Relaxed structures: F-43m GaAs(110) on R-3c AlF3(10-14)

3 cells of GaAs(110) on 2 of AlF3(10-14), with [1-1-2] along [20-2-1]; the film is strained by +0.1% and −2.0% in the plane and +0.6% along its normal. The learned potential PET-MAD placed the film on the substrate, for up to three pairs of terminations. DFT then relaxed up to 6 Å on each side of the interface, with the rest of the substrate held and the rest of the film rigid, and the same atoms of each slab alone.

The strained slab of F-43m GaAs(110) alone (36 As and 36 Ga atoms), relaxed in r2SCAN+rVV10:
72
Lattice="0 6.9255 0 -9.5902 0 0 0 0 35.84" pbc="T T F"
As -8.943 0.469 6.629
As -5.746 2.777 6.629
As -2.549 5.086 6.629
Ga -6.649 0.65 7.312
Ga -3.453 2.959 7.313
Ga -0.256 5.268 7.313
Ga -0.006 1.455 8.794
Ga -6.399 3.764 8.794
Ga -3.203 6.072 8.794
As -2.431 1.466 8.906
As -8.824 3.774 8.906
As -5.627 6.083 8.906
As -8.838 0.343 10.865
Ga -6.413 0.331 10.91
Ga -3.217 2.64 10.91
As -5.642 2.652 10.865
Ga -0.02 4.948 10.91
As -2.445 4.96 10.865
As -2.428 1.477 12.895
Ga -0.01 1.473 12.895
As -8.822 3.785 12.895
Ga -6.404 3.782 12.895
As -5.625 6.094 12.895
Ga -3.207 6.09 12.895
As -8.822 0.322 14.905
Ga -6.404 0.319 14.905
As -5.625 2.631 14.905
Ga -3.207 2.627 14.905
As -2.428 4.939 14.905
Ga -0.01 4.936 14.905
As -2.428 1.477 16.914
Ga -0.01 1.473 16.914
As -8.822 3.785 16.914
Ga -6.404 3.782 16.914
As -5.625 6.094 16.914
Ga -3.207 6.09 16.914
As -8.822 0.322 18.924
Ga -6.404 0.319 18.924
As -5.625 2.631 18.924
Ga -3.207 2.627 18.924
As -2.428 4.939 18.924
Ga -0.01 4.936 18.924
As -2.428 1.477 20.933
Ga -0.01 1.473 20.933
As -8.822 3.785 20.933
Ga -6.404 3.782 20.933
As -5.625 6.094 20.933
Ga -3.207 6.09 20.933
As -8.822 0.322 22.943
Ga -6.404 0.319 22.943
As -5.625 2.631 22.943
Ga -3.207 2.627 22.943
As -2.428 4.939 22.943
Ga -0.01 4.936 22.943
Ga -0.018 1.488 24.932
Ga -6.411 3.796 24.932
Ga -3.214 6.105 24.932
As -2.442 1.499 24.969
As -8.836 3.808 24.969
As -5.639 6.116 24.969
As -8.821 0.318 26.938
As -5.624 2.626 26.938
As -2.427 4.935 26.938
Ga -6.397 0.307 27.047
Ga -3.2 2.615 27.047
Ga -0.004 4.924 27.047
Ga -0.253 1.807 28.536
Ga -6.646 4.116 28.536
Ga -3.449 6.424 28.536
As -2.549 1.629 29.216
As -8.943 3.937 29.216
As -5.746 6.246 29.216

The interface (32 Al, 36 As, 96 F and 36 Ga atoms), relaxed in r2SCAN+rVV10:
200
Lattice="0 6.9255 0 -9.5902 0 0 0 0 57.6" pbc="T T F"
F -7.52 1.108 6.739
F -2.725 1.108 6.739
F -6.388 4.782 6.975
F -1.593 4.782 6.975
Al -7.21 1 8.349
Al -2.415 1 8.349
Al -7.179 4.502 8.406
Al -2.384 4.502 8.406
F -6.756 2.754 8.469
F -1.961 2.754 8.469
F -7.77 6.205 8.489
F -2.975 6.205 8.489
F -5.715 0.606 9.244
F -0.92 0.606 9.244
F -8.71 4.073 9.243
F -3.915 4.073 9.243
F -8.21 1.327 9.796
F -3.415 1.327 9.796
F -6.23 4.785 9.875
F -1.435 4.785 9.875
Al -4.813 0.862 10.809
Al -0.018 0.862 10.809
F -5.307 2.594 10.827
F -0.512 2.594 10.827
Al -9.578 4.321 10.819
Al -4.783 4.321 10.819
F -9.1 6.06 10.841
F -4.305 6.06 10.841
F -6.276 0.455 11.776
F -1.481 0.455 11.776
F -8.109 3.909 11.778
F -3.314 3.909 11.778
F -8.633 1.135 12.306
F -3.838 1.135 12.306
F -5.738 4.587 12.332
F -0.943 4.587 12.332
Al -7.193 0.713 13.312
Al -2.398 0.713 13.312
F -6.708 2.445 13.312
F -1.913 2.445 13.312
Al -7.193 4.176 13.312
Al -2.398 4.176 13.312
F -7.677 5.907 13.312
F -2.882 5.907 13.312
F -5.752 0.306 14.307
F -0.957 0.306 14.307
F -8.634 3.769 14.307
F -3.839 3.769 14.307
F -8.149 0.977 14.811
F -3.354 0.977 14.811
F -6.236 4.44 14.811
F -1.441 4.44 14.811
Al -4.795 0.571 15.807
Al 0 0.571 15.807
F -5.28 2.302 15.807
F -0.484 2.302 15.807
Al -4.795 4.033 15.807
Al 0 4.033 15.807
F -9.106 5.765 15.807
F -4.311 5.765 15.807
F -6.236 0.164 16.802
F -1.441 0.164 16.802
F -8.149 3.627 16.802
F -3.354 3.627 16.802
F -8.634 0.835 17.306
F -3.839 0.835 17.306
F -5.752 4.298 17.306
F -0.957 4.298 17.306
Al -7.193 0.428 18.301
Al -2.398 0.428 18.301
F -6.708 2.159 18.301
F -1.913 2.159 18.301
Al -7.193 3.891 18.301
Al -2.398 3.891 18.301
F -7.677 5.622 18.301
F -2.882 5.622 18.301
F -5.752 0.021 19.296
F -0.957 0.021 19.296
F -8.634 3.484 19.296
F -3.839 3.484 19.296
F -8.149 0.692 19.8
F -3.354 0.692 19.8
F -6.236 4.155 19.8
F -1.441 4.155 19.8
Al -4.795 0.285 20.795
Al 0 0.285 20.795
F -5.28 2.017 20.795
F -0.484 2.017 20.795
Al -4.795 3.748 20.795
Al 0 3.748 20.795
F -9.106 5.479 20.795
F -4.311 5.479 20.795
F -6.268 6.8 21.72
F -8.132 3.344 21.752
F -3.359 3.34 21.829
F -1.443 6.799 21.827
F -3.856 0.547 22.315
F -8.634 0.55 22.302
F -5.739 4.03 22.301
F -0.937 4.002 22.31
F -6.693 1.884 23.218
Al -7.152 0.147 23.252
Al -2.446 0.137 23.338
F -1.889 1.859 23.306
Al -7.202 3.615 23.252
Al -2.357 3.587 23.323
F -2.865 5.306 23.318
F -7.673 5.355 23.281
F -5.675 6.61 24.124
F -8.652 3.297 24.227
F -3.744 2.999 24.349
F -0.997 6.777 24.362
F -8.061 0.508 24.781
F -6.245 3.765 24.77
F -3.379 0.284 24.892
F -1.422 3.899 24.854
F -4.267 4.97 25.622
Al -9.512 0.187 25.709
Al -4.848 3.286 25.686
F -9.156 5.404 25.738
F -5.314 1.553 25.755
F -0.26 1.909 25.816
Al -9.474 3.651 25.807
Al -4.94 6.65 25.798
F -6.406 6.12 26.469
F -7.958 3.586 26.665
F -0.807 0.061 27.175
F -4.523 3.185 27.36
As -0.979 3.914 28.297
As -4.003 6.558 28.281
As -7.385 1.428 28.411
Ga -8.213 3.639 28.807
Ga -1.686 6.174 28.774
Ga -5.048 1.724 28.865
Ga -4.827 5.334 30.312
Ga -1.647 2.842 30.414
Ga -7.993 0.533 30.534
As -7.237 5.151 30.457
As -0.822 0.561 30.583
As -4.048 3.029 30.582
As -0.841 4.02 32.447
As -4.075 6.372 32.441
As -7.232 1.717 32.518
Ga -4.82 1.768 32.527
Ga -7.996 4.034 32.498
Ga -1.655 6.33 32.538
Ga -8.016 0.593 34.504
As -0.844 0.59 34.504
As -4.041 2.898 34.504
Ga -1.623 2.902 34.504
As -7.237 5.207 34.504
Ga -4.819 5.21 34.504
As -7.237 1.744 36.514
Ga -4.819 1.747 36.514
Ga -8.016 4.056 36.514
As -0.844 4.052 36.514
As -4.041 6.361 36.514
Ga -1.623 6.364 36.514
Ga -8.016 0.593 38.523
As -0.844 0.59 38.523
As -4.041 2.898 38.523
Ga -1.623 2.902 38.523
As -7.237 5.207 38.523
Ga -4.819 5.21 38.523
As -7.237 1.744 40.533
Ga -4.819 1.747 40.533
Ga -8.016 4.056 40.533
As -0.844 4.052 40.533
As -4.041 6.361 40.533
Ga -1.623 6.364 40.533
Ga -8.016 0.593 42.542
As -0.844 0.59 42.542
As -4.041 2.898 42.542
Ga -1.623 2.902 42.542
As -7.237 5.207 42.542
Ga -4.819 5.21 42.542
As -7.237 1.744 44.552
Ga -4.819 1.747 44.552
Ga -8.016 4.056 44.552
As -0.844 4.052 44.552
As -4.041 6.361 44.552
Ga -1.623 6.364 44.552
Ga -8.024 0.579 46.541
Ga -1.63 2.887 46.541
Ga -4.827 5.196 46.541
As -0.858 0.567 46.577
As -4.055 2.876 46.577
As -7.251 5.184 46.577
As -7.236 1.748 48.546
As -0.843 4.057 48.546
As -4.04 6.365 48.546
Ga -4.813 1.759 48.656
Ga -8.009 4.068 48.656
Ga -1.616 6.376 48.656
Ga -8.258 0.259 50.145
Ga -1.865 2.568 50.145
Ga -5.062 4.876 50.145
As -0.965 0.438 50.824
As -4.162 2.746 50.824
As -7.358 5.055 50.824

The interface (32 Al, 36 As, 96 F and 36 Ga atoms), relaxed in r2SCAN+rVV10:
200
Lattice="0 6.9255 0 -9.5902 0 0 0 0 57.6" pbc="T T F"
F -6.761 4.644 6.699
F -1.966 4.644 6.699
F -7.792 1.222 6.762
F -2.997 1.222 6.762
Al -7.208 1.036 8.285
Al -2.413 1.036 8.285
Al -7.195 4.487 8.271
Al -2.4 4.487 8.271
F -6.686 2.762 8.403
F -1.89 2.762 8.403
F -7.676 6.228 8.406
F -2.881 6.228 8.406
F -5.689 0.614 9.136
F -0.893 0.614 9.136
F -8.694 4.067 9.137
F -3.899 4.067 9.137
F -8.18 1.339 9.743
F -3.385 1.339 9.743
F -6.201 4.794 9.717
F -1.406 4.794 9.717
Al -4.806 0.865 10.704
Al -0.011 0.865 10.704
F -5.294 2.599 10.734
F -0.499 2.599 10.734
Al -9.583 4.33 10.7
Al -4.788 4.33 10.7
F -9.085 6.067 10.723
F -4.29 6.067 10.723
F -6.263 0.437 11.667
F -1.468 0.437 11.667
F -8.127 3.915 11.675
F -3.332 3.915 11.675
F -8.654 1.125 12.218
F -3.859 1.125 12.218
F -5.745 4.593 12.209
F -0.95 4.593 12.209
Al -7.193 0.713 13.196
Al -2.398 0.713 13.196
F -6.708 2.445 13.196
F -1.913 2.445 13.196
Al -7.193 4.176 13.196
Al -2.398 4.176 13.196
F -7.677 5.907 13.196
F -2.882 5.907 13.196
F -5.752 0.306 14.191
F -0.957 0.306 14.191
F -8.634 3.769 14.191
F -3.839 3.769 14.191
F -8.149 0.977 14.695
F -3.354 0.977 14.695
F -6.236 4.44 14.695
F -1.441 4.44 14.695
Al -4.795 0.571 15.69
Al 0 0.571 15.69
F -5.28 2.302 15.69
F -0.484 2.302 15.69
Al -4.795 4.033 15.69
Al 0 4.033 15.69
F -9.106 5.765 15.69
F -4.311 5.765 15.69
F -6.236 0.164 16.686
F -1.441 0.164 16.686
F -8.149 3.627 16.686
F -3.354 3.627 16.686
F -8.634 0.835 17.189
F -3.839 0.835 17.189
F -5.752 4.298 17.189
F -0.957 4.298 17.189
Al -7.193 0.428 18.185
Al -2.398 0.428 18.185
F -6.708 2.159 18.185
F -1.913 2.159 18.185
Al -7.193 3.891 18.185
Al -2.398 3.891 18.185
F -7.677 5.622 18.185
F -2.882 5.622 18.185
F -5.752 0.021 19.18
F -0.957 0.021 19.18
F -8.634 3.484 19.18
F -3.839 3.484 19.18
F -8.149 0.692 19.684
F -3.354 0.692 19.684
F -6.236 4.155 19.684
F -1.441 4.155 19.684
Al -4.795 0.285 20.679
Al 0 0.285 20.679
F -5.28 2.017 20.679
F -0.484 2.017 20.679
Al -4.795 3.748 20.679
Al 0 3.748 20.679
F -9.106 5.479 20.679
F -4.311 5.479 20.679
F -8.22 3.327 21.731
F -6.198 6.804 21.7
F -3.457 3.354 21.837
F -1.365 6.824 21.814
F -5.845 4.089 22.041
F -8.589 0.594 22.1
F -3.797 0.553 22.208
F -1.027 4.003 22.17
Al -7.203 0.181 23.143
F -6.685 1.906 23.119
Al -7.169 3.656 23.136
F -7.72 5.383 23.127
Al -2.364 0.184 23.294
F -1.933 1.924 23.298
Al -2.437 3.649 23.309
F -2.877 5.388 23.257
F -5.891 6.62 24.301
F -8.445 3.384 24.376
F -5.991 3.943 24.373
F -8.254 0.566 24.488
F -1.039 6.836 24.514
F -3.661 3.248 24.572
F -1.323 4.098 24.672
F -3.385 0.356 24.791
F -5.33 1.667 25.576
F -0.354 2.038 25.708
Al -9.544 3.78 25.698
Al -4.829 6.92 25.69
Al -9.377 0.341 25.844
F -9.021 5.479 25.802
Al -5.138 3.423 25.86
F -4.573 5.178 25.855
F -6.687 3.442 26.601
F -7.999 0.866 26.832
F -0.617 3.911 27.282
F -4.682 0.081 27.394
As -4.036 3.3 28.248
As -1.017 0.62 28.307
As -7.393 5.322 28.503
Ga -1.688 2.93 28.721
Ga -8.24 0.576 28.884
Ga -5.049 5.444 28.893
Ga -4.837 2.111 30.336
As -7.257 2.046 30.521
Ga -1.663 6.539 30.461
As -0.866 4.244 30.583
Ga -8.032 4.344 30.57
As -4.054 6.733 30.619
As -0.859 0.822 32.478
Ga -8.017 0.869 32.532
As -4.103 3.172 32.464
Ga -1.683 3.129 32.57
As -7.267 5.479 32.567
Ga -4.855 5.493 32.564
As -7.265 2.018 34.536
Ga -4.847 2.021 34.536
Ga -8.043 4.33 34.536
As -0.871 4.326 34.536
As -4.068 6.635 34.536
Ga -1.65 6.638 34.536
Ga -8.043 0.867 36.546
As -0.871 0.863 36.546
As -4.068 3.172 36.546
Ga -1.65 3.175 36.546
As -7.265 5.48 36.546
Ga -4.847 5.484 36.546
As -7.265 2.018 38.555
Ga -4.847 2.021 38.555
Ga -8.043 4.33 38.555
As -0.871 4.326 38.555
As -4.068 6.635 38.555
Ga -1.65 6.638 38.555
Ga -8.043 0.867 40.565
As -0.871 0.863 40.565
As -4.068 3.172 40.565
Ga -1.65 3.175 40.565
As -7.265 5.48 40.565
Ga -4.847 5.484 40.565
As -7.265 2.018 42.574
Ga -4.847 2.021 42.574
Ga -8.043 4.33 42.574
As -0.871 4.326 42.574
As -4.068 6.635 42.574
Ga -1.65 6.638 42.574
Ga -8.043 0.867 44.584
As -0.871 0.863 44.584
As -4.068 3.172 44.584
Ga -1.65 3.175 44.584
As -7.265 5.48 44.584
Ga -4.847 5.484 44.584
As -7.279 1.995 46.609
Ga -4.854 2.007 46.573
Ga -8.051 4.315 46.573
As -0.885 4.304 46.609
As -4.082 6.612 46.609
Ga -1.658 6.624 46.573
As -0.87 0.868 48.578
As -4.067 3.176 48.578
As -7.264 5.485 48.578
Ga -8.037 0.879 48.688
Ga -1.643 3.187 48.688
Ga -4.84 5.496 48.688
Ga -5.089 1.687 50.177
Ga -8.286 3.996 50.177
Ga -1.892 6.304 50.177
As -7.386 1.866 50.856
As -0.992 4.174 50.856
As -4.189 6.483 50.856
